Relaxed surfaces of NbV2S (Cmcm)

Miller indices refer to the conventional cell with roughly a = 3.3 Å, b = 9.3 Å, c = 7.2 Å. A slab's termination, or an adsorbate's site, needn't be the most stable one. Unless it was free, the lattice is the bulk crystal's, which may come from another functional.

A (010) slab (12 Nb, 12 S and 24 V atoms), relaxed in r2SCAN with the first 20 atoms held:
48
Lattice="6.5661 0 0 0 7.2267 0 0 0 28.6109" pbc="T T F"
S 1.642 1.807 12
S 4.925 1.807 12
S 0 5.42 12.212
S 3.283 5.42 12.212
V 1.642 4.001 13.043
V 4.925 4.001 13.043
V 1.642 6.839 13.043
V 4.925 6.839 13.043
Nb 0 1.807 13.986
Nb 3.283 1.807 13.986
Nb 0 5.42 14.837
Nb 3.283 5.42 14.837
V 1.642 0.388 15.78
V 4.925 0.388 15.78
V 1.642 3.225 15.78
V 4.925 3.225 15.78
S 0 1.807 16.611
S 3.283 1.807 16.611
S 1.642 5.42 16.823
S 4.925 5.42 16.823
S 0 1.807 7.468
S 1.663 5.42 7.592
S 4.906 5.42 7.594
V 0.001 3.926 8.39
V 0.001 6.914 8.39
V 3.283 3.939 8.634
V 3.283 6.901 8.634
Nb 1.627 1.807 9.436
Nb 4.94 1.807 9.437
Nb 1.638 5.42 10.139
Nb 4.928 5.42 10.14
V 0.001 0.381 11.131
V 0.001 3.233 11.131
V 3.282 0.375 11.152
V 3.282 3.239 11.152
V 3.297 3.994 17.697
V 6.553 3.994 17.697
V 3.297 6.846 17.697
V 6.553 6.846 17.697
Nb 1.641 1.807 18.677
Nb 4.925 1.807 18.798
Nb 1.642 5.42 19.395
Nb 4.926 5.42 19.405
V 0.071 0.306 20.214
V 3.214 0.305 20.213
V 0.071 3.307 20.214
V 3.214 3.308 20.213
S 1.643 1.807 21.233

A (010) slab (6 Nb, 6 S and 12 V atoms), relaxed in r2SCAN:
24
Lattice="3.283 0 0 0 7.2267 0 0 0 28.3989" pbc="T T F"
S 0 5.42 7.373
V 1.642 3.913 8.337
V 1.642 6.927 8.337
Nb 0 1.807 9.251
Nb 0 5.42 9.911
V 1.642 0.389 10.935
V 1.642 3.224 10.935
S 0 1.807 11.837
S 1.642 5.42 11.96
V 0 4.01 12.842
V 0 6.83 12.842
Nb 1.642 1.807 13.812
Nb 1.642 5.42 14.587
V 0 0.397 15.557
V 0 3.217 15.557
S 1.642 1.807 16.439
S 0 5.42 16.562
V 1.642 4.003 17.464
V 1.642 6.837 17.464
Nb 0 1.807 18.488
Nb 0 5.42 19.148
V 1.642 0.3 20.062
V 1.642 3.314 20.062
S 0 1.807 21.026

A (130) slab (10 Nb, 10 S and 20 V atoms), relaxed in r2SCAN:
40
Lattice="6.7458 0 0 0 7.2267 0 0 0 25.0315" pbc="T T F"
S 1.551 5.42 7.307
Nb 4.041 5.42 7.94
V 6.422 4.066 8.028
V 6.422 6.774 8.028
S 0.313 1.807 8.156
V 2.161 0.38 8.306
V 2.161 3.233 8.306
Nb 4.548 1.807 8.426
S 5.904 5.42 9.745
Nb 1.67 5.42 10.001
V 4.091 3.996 10.132
V 4.091 6.844 10.132
V 6.588 0.433 10.288
V 6.588 3.18 10.288
Nb 2.17 1.807 10.54
S 4.801 1.807 10.901
S 3.449 5.42 11.896
Nb 5.988 5.42 12.217
V 1.689 3.995 12.396
V 1.689 6.845 12.396
V 4.169 0.382 12.636
V 4.169 3.231 12.636
Nb 6.615 1.807 12.814
S 2.409 1.807 13.136
S 1.056 5.42 14.131
Nb 3.687 5.42 14.492
V 6.015 4.046 14.743
V 6.015 6.794 14.743
V 1.767 0.383 14.9
V 1.767 3.231 14.9
Nb 4.187 1.807 15.03
S 6.7 1.807 15.286
Nb 1.309 5.42 16.606
V 3.696 3.993 16.725
V 3.696 6.847 16.725
S 5.545 5.42 16.876
V 6.182 0.453 17.003
V 6.182 3.161 17.003
Nb 1.816 1.807 17.091
S 4.307 1.807 17.724

A (112) slab (10 Nb, 10 S and 20 V atoms), relaxed in r2SCAN:
40
Lattice="4.8938 0 0 2.2025 9.5125 0 0 0 25.381" pbc="T T F"
S 4.047 9.209 7.262
V 3.24 1.516 7.878
V 4.176 6.95 7.995
Nb 4.483 4.165 8.122
Nb 6.422 8.567 8.074
S 2.051 3.559 8.161
V 1.838 5.835 8.266
V 0.711 1.631 8.561
V 4.2 9.185 9.683
S 2.814 7.327 9.803
V 3.037 5.032 10.242
Nb 3.316 2.234 10.302
V 5.673 3.873 10.414
Nb 5.268 6.682 10.409
S 0.967 1.606 10.849
V 6.733 9.229 10.885
V 3.057 7.242 12.064
S 1.731 5.339 12.169
Nb 2.285 0.189 12.565
V 1.911 3.056 12.611
V 4.573 1.891 12.77
Nb 4.199 4.758 12.816
S 6.955 9.12 13.212
V 5.63 7.217 13.317
S 5.517 3.341 14.532
V 1.953 5.23 14.496
V 0.811 1.074 14.966
Nb 3.418 7.777 14.972
Nb 3.168 2.712 15.079
V 5.65 9.427 15.139
S 5.873 7.132 15.578
V 4.487 5.274 15.698
V 0.879 3.316 16.82
V 6.849 8.624 17.115
S 4.433 1.388 17.22
Nb 2.001 0.782 17.259
Nb 2.265 5.893 17.307
V 4.51 7.509 17.386
V 3.243 3.43 17.503
S 4.64 5.25 18.119

A (021) slab (6 Nb, 6 S and 12 V atoms), relaxed in r2SCAN:
24
Lattice="3.283 0 0 1.6415 8.572 0 0 0 25.2148" pbc="T T F"
Nb 0 0.001 7.59
S 1.642 4.653 7.675
V 3.283 6.504 7.86
V 1.642 2.276 8.201
V 3.283 3.972 9.27
S 3.283 1.6 9.629
V 3.283 8.49 9.7
Nb 1.642 6.11 9.932
Nb 1.642 2.658 11.299
V 3.283 0.285 11.681
S 3.283 7.179 11.709
V 3.283 4.789 12.008
V 1.642 6.475 13.207
V 3.283 2.408 13.534
S 1.642 4.086 13.506
Nb 1.642 0.034 13.916
Nb 3.283 5.154 15.283
V 1.642 2.775 15.515
S 3.283 1.092 15.586
V 1.642 7.293 15.945
V 1.642 0.417 17.014
V 1.642 4.761 17.355
S 3.283 6.611 17.539
Nb 3.283 2.692 17.625

A (131) slab (10 Nb, 10 S and 20 V atoms), relaxed in r2SCAN:
40
Lattice="6.7458 0 0 2.3967 7.567 0 0 0 25.0298" pbc="T T F"
V 4.718 7.207 7.689
S 0.324 0.963 7.892
S 1.563 4.66 8.043
Nb 4.503 1.079 8.153
V 2.166 2.348 8.42
V 6.413 3.236 8.354
Nb 4.037 4.644 8.652
V 6.478 5.904 9.037
V 2.257 6.638 9.338
Nb 2.184 0.284 10.101
V 6.621 1.701 10.279
V 4.132 2.514 10.336
S 4.84 0.165 10.428
S 5.895 4.056 10.372
Nb 1.66 3.896 10.603
V 4.07 5.245 11.205
V 6.543 5.905 11.697
Nb 9.011 7.174 12.246
S 3.444 3.351 12.425
V 4.194 1.053 12.495
V 1.664 1.857 12.535
S 4.811 7.126 12.605
Nb 5.989 3.303 12.783
V 1.711 4.572 13.333
V 4.184 5.232 13.825
Nb 6.594 6.581 14.427
S 1.018 2.745 14.602
V 1.726 0.396 14.694
S 2.359 6.421 14.658
V 5.982 1.209 14.751
Nb 3.673 2.626 14.929
V 5.997 3.839 15.692
V 1.776 4.573 15.993
Nb 4.217 5.833 16.378
V 3.691 0.561 16.61
V 8.587 7.241 16.676
Nb 1.354 1.831 16.876
S 6.691 5.817 16.987
S 5.534 1.947 17.138
V 3.536 3.27 17.34
